Relaxed crystal structures

MnAl2O4 (Fd-3m), relaxed in SCAN:
{"group": "Fd-3m", "origin": 2, "cell": {"a": 8.179}, "sites": [["Mn", "8a", 0.125, 0.125, 0.125], ["Al", "16d", 0.5, 0.5, 0.5], ["O", "32e", 0.2663, 0.2663, 0.2663]]}
